Relaxed structures: I4/mmm Rb2HgO2(001) on F-43m InP(100)

2 cells of Rb2HgO2(001) on 2 of InP(100), with [110] along [001]; the film is strained by +1.8% and +1.8% in the plane and −0.7% along its normal. The learned potential PET-MAD placed the film on the substrate, for up to three pairs of terminations. DFT then relaxed up to 6 Å on each side of the interface, with the rest of the substrate held and the rest of the film rigid, and the same atoms of each slab alone.

The interface (6 Hg, 16 In, 12 O, 16 P and 12 Rb atoms), relaxed in r2SCAN+rVV10:
62
Lattice="4.162 4.162 0 -4.162 4.162 0 0 0 56" pbc="T T F"
In -0.001 0.005 6.663
P 0.001 2.387 6.87
P 0.001 5.946 6.868
In -2.08 6.242 8.423
In 2.078 6.242 8.424
P -2.088 4.161 9.911
P 2.088 4.16 9.911
In 0 0 11.375
In 0 4.162 11.375
P 0 2.081 12.846
P 0 6.243 12.846
In -2.081 2.081 14.318
In 2.081 2.081 14.318
P -2.081 4.162 15.789
P 2.081 4.162 15.789
In 0 0 17.261
In 0 4.162 17.261
P 0 2.081 18.732
P 0 6.243 18.732
In -2.081 2.081 20.204
In 2.081 2.081 20.204
P -2.081 4.162 21.675
P 2.081 4.162 21.675
In 0 0 23.147
In 0 4.162 23.147
P 0 2.084 24.612
P 0 6.239 24.612
In -2.081 6.242 26.089
In 2.081 6.241 26.089
P -2.354 4.16 27.628
P 2.352 4.16 27.629
In -0.001 4.159 28.287
Rb -2.086 6.236 30.4
Rb 2.079 6.239 30.4
O 0 4.16 30.493
O 0.005 0.008 31.014
Hg -0.009 4.147 32.505
Hg -0.009 8.309 32.95
O -0.017 4.133 34.464
O -0.021 8.289 34.918
Rb -2.097 6.216 35.117
Rb 2.065 6.216 35.117
Rb -0.016 4.135 37.48
Rb -0.016 8.297 37.48
O -2.097 6.216 37.855
O 2.065 6.216 37.855
Hg -2.097 6.216 39.839
Hg 2.065 6.216 39.839
O -2.097 6.216 41.823
O 2.065 6.216 41.823
Rb -0.016 4.135 42.198
Rb -0.016 8.297 42.198
Rb -2.097 6.216 44.561
Rb 2.065 6.216 44.561
O -0.016 4.135 44.935
O -0.016 8.297 44.935
Hg -0.013 4.141 46.903
Hg -0.013 8.303 46.903
O -0.008 4.146 48.874
O -0.009 8.308 48.874
Rb -2.092 6.223 49.324
Rb 2.07 6.223 49.324

The strained slab of I4/mmm Rb2HgO2(001) alone (6 Hg, 12 O and 12 Rb atoms), relaxed in r2SCAN+rVV10:
30
Lattice="4.162 4.162 0 -4.162 4.162 0 0 0 32" pbc="T T F"
Rb -2.097 6.213 6.583
Rb 2.066 6.214 6.583
O -0.014 4.135 6.968
O -0.014 8.297 6.969
Hg -0.017 4.129 8.935
Hg -0.018 8.292 8.936
O -0.021 4.124 10.902
O -0.021 8.286 10.902
Rb -2.101 6.205 11.284
Rb 2.061 6.205 11.284
Rb -0.02 4.124 13.647
Rb -0.02 8.286 13.647
O -2.101 6.205 14.021
O 2.061 6.205 14.021
Hg -2.101 6.205 16.005
Hg 2.061 6.205 16.005
O -2.101 6.205 17.989
O 2.061 6.205 17.989
Rb -0.02 4.124 18.364
Rb -0.02 8.286 18.364
Rb -2.101 6.205 20.727
Rb 2.061 6.205 20.727
O -0.02 4.124 21.102
O -0.02 8.286 21.102
Hg -0.016 4.13 23.07
Hg -0.017 8.292 23.07
O -0.012 4.135 25.04
O -0.012 8.297 25.04
Rb -2.096 6.212 25.491
Rb 2.066 6.212 25.491

The interface (6 Hg, 16 In, 12 O, 16 P and 12 Rb atoms), relaxed in r2SCAN+rVV10:
62
Lattice="4.162 4.162 0 -4.162 4.162 0 0 0 60.48" pbc="T T F"
P 0.004 6.188 7.42
In -1.606 6.25 9.242
In 1.603 6.253 9.252
P -2.086 4.17 10.654
P 2.081 4.167 10.65
In -0.003 0.025 12.149
In -0.002 4.137 12.145
P 0 2.081 13.613
P 0 6.243 13.613
In -2.081 2.081 15.085
In 2.081 2.081 15.085
P -2.081 4.162 16.556
P 2.081 4.162 16.556
In 0 0 18.028
In 0 4.162 18.028
P 0 2.081 19.499
P 0 6.243 19.499
In -2.081 2.081 20.971
In 2.081 2.081 20.971
P -2.081 4.162 22.442
P 2.081 4.162 22.442
In 0 0 23.914
In 0 4.162 23.914
P 0 2.081 25.385
P 0 6.243 25.385
In -2.071 6.243 26.858
In 2.063 6.242 26.852
P -2.057 4.158 28.342
P 2.104 4.165 28.343
In 0.035 0.335 29.795
In 0.034 3.829 29.799
P -0.721 2.078 31.593
O 0.129 2.077 32.875
Rb 1.805 4.12 33.959
Rb -2.359 4.189 33.96
O -0.252 6.237 34.489
Hg -0.357 2.066 36.472
Hg -0.268 6.23 36.465
O -0.289 6.223 38.431
O -0.288 2.061 38.555
Rb -2.377 4.143 38.864
Rb 1.785 4.143 38.864
Rb -0.296 2.062 41.227
Rb -0.296 6.224 41.227
O -2.377 4.143 41.601
O 1.785 4.143 41.601
Hg -2.377 4.143 43.585
Hg 1.785 4.143 43.585
O -2.377 4.143 45.569
O 1.785 4.143 45.569
Rb -0.296 2.062 45.944
Rb -0.296 6.224 45.944
Rb -2.377 4.143 48.307
Rb 1.785 4.143 48.307
O -0.296 2.062 48.682
O -0.296 6.224 48.682
Hg -0.293 2.068 50.65
Hg -0.293 6.23 50.65
O -0.289 2.073 52.62
O -0.289 6.235 52.62
Rb -2.372 4.15 53.071
Rb 1.79 4.15 53.071
